Relaxed crystal structures

LiSi2P3 (Cc), relaxed in r2SCAN+rVV10:
{"group": "Cc", "cell": {"a": 6.473, "b": 11.473, "c": 6.356, "beta": 108.07}, "sites": [["Li", "4a", 0, 0.0767, 0], ["Si", "4a", 0.0076, 0.2561, 0.5174], ["Si", "4a", 0.4795, 0.0861, 0.5141], ["P", "4a", 0.1097, 0.4237, 0.3899], ["P", "4a", 0.1256, 0.1015, 0.3876], ["P", "4a", 0.1316, 0.258, 0.8963]]}

LiSi2P3 (Cmc21), relaxed in r2SCAN+rVV10:
{"group": "Cmc2_1", "cell": {"a": 11.314, "b": 6.601, "c": 6.094}, "sites": [["Li", "4a", 0, 0.3466, 0], ["Si", "8b", 0.1646, 0.8422, 0.0105], ["P", "8b", 0.1785, 0.8369, 0.3843], ["P", "4a", 0, 0.2975, 0.394]]}

NaSi2P3 (Cc), relaxed in r2SCAN+rVV10:
{"group": "Cc", "cell": {"a": 6.625, "b": 12.234, "c": 6.283, "beta": 107.69}, "sites": [["Na", "4a", 0, 0.0719, 0], ["Si", "4a", 0.0204, 0.2642, 0.6094], ["Si", "4a", 0.4763, 0.0892, 0.5991], ["P", "4a", 0.0831, 0.429, 0.4758], ["P", "4a", 0.1396, 0.1281, 0.4554], ["P", "4a", 0.1548, 0.273, 0.9882]]}

NaSi2P3 (Cmc21), relaxed in r2SCAN+rVV10:
{"group": "Cmc2_1", "cell": {"a": 11.759, "b": 6.964, "c": 6.056}, "sites": [["Na", "4a", 0, 0.3475, 0], ["Si", "8b", 0.1663, 0.8492, 0.0689], ["P", "8b", 0.1987, 0.854, 0.4368], ["P", "4a", 0, 0.2612, 0.4581]]}

BaSi7P10 (P1), relaxed in r2SCAN+rVV10:
{"group": "P1", "cell": {"a": 6.196, "b": 8.119, "c": 8.161, "alpha": 106.87, "beta": 98.64, "gamma": 105.3}, "sites": [["Ba", "1a", -0.0005, 0.0005, 0.0001], ["Si", "1a", 0.0404, 0.8258, 0.4484], ["Si", "1a", 0.2353, 0.5855, 0.0876], ["Si", "1a", 0.4143, 0.2983, 0.739], ["Si", "1a", 0.4864, 0.6438, 0.525], ["Si", "1a", 0.5699, 0.0115, 0.3625], ["Si", "1a", 0.6649, 0.383, 0.1715], ["Si", "1a", 0.9462, 0.4648, 0.6202], ["P", "1a", 0.0988, 0.3543, 0.8182], ["P", "1a", 0.2088, 0.7286, 0.6483], ["P", "1a", 0.2776, 0.093, 0.4554], ["P", "1a", 0.3516, 0.4316, 0.2544], ["P", "1a", 0.4515, 0.8443, 0.0815], ["P", "1a", 0.5437, 0.1654, 0.9122], ["P", "1a", 0.6664, 0.5556, 0.7286], ["P", "1a", 0.7556, 0.9091, 0.5594], ["P", "1a", 0.8376, 0.2553, 0.3478], ["P", "1a", 0.9168, 0.6403, 0.1648]]}
